Relaxed structures: Pb3TeO4I2

In Pb3TeO4I2, every Te atom was replaced by S or Se. Each began in the structure of Pb3TeO4I2, and the atoms and the lattice relaxed within its symmetry.

Pb3TeO4I2 (Amm2), relaxed in r2SCAN (our DFT code):
{"group": "Amm2", "cell": {"a": 5.729, "b": 5.749, "c": 13.816}, "sites": [["I", "2a", 0, 0, 0.3452], ["I", "2b", 0.5, 0, 0.8347], ["O", "8f", 0.2712, 0.2274, 0.0961], ["Pb", "2a", 0, 0, 0.6899], ["Pb", "2a", 0, 0, 0.9997], ["Pb", "2b", 0.5, 0, 0.4972], ["Te", "2b", 0.5, 0, 0.1534]]}

Pb3TeO4I2 (Amm2), relaxed in MS-B86bl (VASP):
{"group": "Amm2", "cell": {"a": 5.767, "b": 5.793, "c": 14.027}, "sites": [["I", "2a", 0, 0, 0.348], ["I", "2b", 0.5, 0, 0.8349], ["O", "8f", 0.2706, 0.2278, 0.0957], ["Pb", "2a", 0, 0, 0.6903], ["Pb", "2a", 0, 0, 0.9994], ["Pb", "2b", 0.5, 0, 0.4968], ["Te", "2b", 0.5, 0, 0.152]]}

Pb3TeO4I2 (Amm2), relaxed in CAM-B3LYP (VASP):
{"group": "Amm2", "cell": {"a": 5.73, "b": 5.755, "c": 14.18}, "sites": [["I", "2a", 0, 0, 0.3462], ["I", "2b", 0.5, 0, 0.8337], ["O", "8f", 0.2734, 0.2251, 0.0957], ["Pb", "2a", 0, 0, 0.0021], ["Pb", "2a", 0, 0, 0.6888], ["Pb", "2b", 0.5, 0, 0.4997], ["Te", "2b", 0.5, 0, 0.1511]]}

Pb3SO4I2 (Amm2), unstable to distortion according to a learned potential, relaxed in PBEsol (our DFT code):
{"group": "Amm2", "cell": {"a": 5.518, "b": 5.556, "c": 13.689}, "sites": [["I", "2a", 0, 0, 0.3459], ["I", "2b", 0.5, 0, 0.833], ["O", "8f", 0.2872, 0.2115, 0.0988], ["Pb", "2a", 0, 0, 0.6992], ["Pb", "2a", 0, 0, 0.9993], ["Pb", "2b", 0.5, 0, 0.4939], ["S", "2b", 0.5, 0, 0.1377]]}

Pb3SO4I2 (Amm2), unstable to distortion according to a learned potential, relaxed in HSE06 (VASP):
{"group": "Amm2", "cell": {"a": 5.535, "b": 5.579, "c": 14.182}, "sites": [["I", "2a", 0, 0, 0.3447], ["I", "2b", 0.5, 0, 0.8307], ["O", "8f", 0.2914, 0.2071, 0.097], ["Pb", "2a", 0, 0, 0.0036], ["Pb", "2a", 0, 0, 0.704], ["Pb", "2b", 0.5, 0, 0.4989], ["S", "2b", 0.5, 0, 0.1344]]}

Pb3SeO4I2 (Amm2), unstable to distortion according to a learned potential, relaxed in PBEsol (our DFT code):
{"group": "Amm2", "cell": {"a": 5.604, "b": 5.624, "c": 13.569}, "sites": [["I", "2a", 0, 0, 0.3448], ["I", "2b", 0.5, 0, 0.8342], ["O", "8f", 0.2759, 0.2229, 0.098], ["Pb", "2a", 0, 0, 0.696], ["Pb", "2a", 0, 0, 0.9982], ["Pb", "2b", 0.5, 0, 0.4941], ["Se", "2b", 0.5, 0, 0.1449]]}

Pb3SeO4I2 (Amm2), unstable to distortion according to a learned potential, relaxed in r2SCAN+rVV10 (our DFT code):
{"group": "Amm2", "cell": {"a": 5.62, "b": 5.646, "c": 13.617}, "sites": [["I", "2a", 0, 0, 0.3439], ["I", "2b", 0.5, 0, 0.8332], ["O", "8f", 0.2776, 0.221, 0.0979], ["Pb", "2a", 0, 0, 0.6956], ["Pb", "2a", 0, 0, 0.9996], ["Pb", "2b", 0.5, 0, 0.4955], ["Se", "2b", 0.5, 0, 0.1448]]}

Pb3SeO4I2 (Amm2), unstable to distortion according to a learned potential, relaxed in MS-B86bl (VASP):
{"group": "Amm2", "cell": {"a": 5.679, "b": 5.717, "c": 14.129}, "sites": [["I", "2a", 0, 0, 0.3482], ["I", "2b", 0.5, 0, 0.8327], ["O", "8f", 0.2773, 0.2209, 0.0968], ["Pb", "2a", 0, 0, 0.0008], ["Pb", "2a", 0, 0, 0.6966], ["Pb", "2b", 0.5, 0, 0.4971], ["Se", "2b", 0.5, 0, 0.1417]]}

Pb3SeO4I2 (Amm2), unstable to distortion according to a learned potential, relaxed in CAM-B3LYP (VASP):
{"group": "Amm2", "cell": {"a": 5.643, "b": 5.676, "c": 14.26}, "sites": [["I", "2a", 0, 0, 0.3443], ["I", "2b", 0.5, 0, 0.8298], ["O", "8f", 0.2811, 0.2172, 0.0964], ["Pb", "2a", 0, 0, 0.0043], ["Pb", "2a", 0, 0, 0.6977], ["Pb", "2b", 0.5, 0, 0.5009], ["Se", "2b", 0.5, 0, 0.1415]]}

Pb3SeO4I2 (Amm2), unstable to distortion according to a learned potential, relaxed in HSE06 (VASP):
{"group": "Amm2", "cell": {"a": 5.619, "b": 5.65, "c": 14.012}, "sites": [["I", "2a", 0, 0, 0.3451], ["I", "2b", 0.5, 0, 0.8326], ["O", "8f", 0.2799, 0.2186, 0.0969], ["Pb", "2a", 0, 0, 0.0017], ["Pb", "2a", 0, 0, 0.6973], ["Pb", "2b", 0.5, 0, 0.4977], ["Se", "2b", 0.5, 0, 0.1423]]}
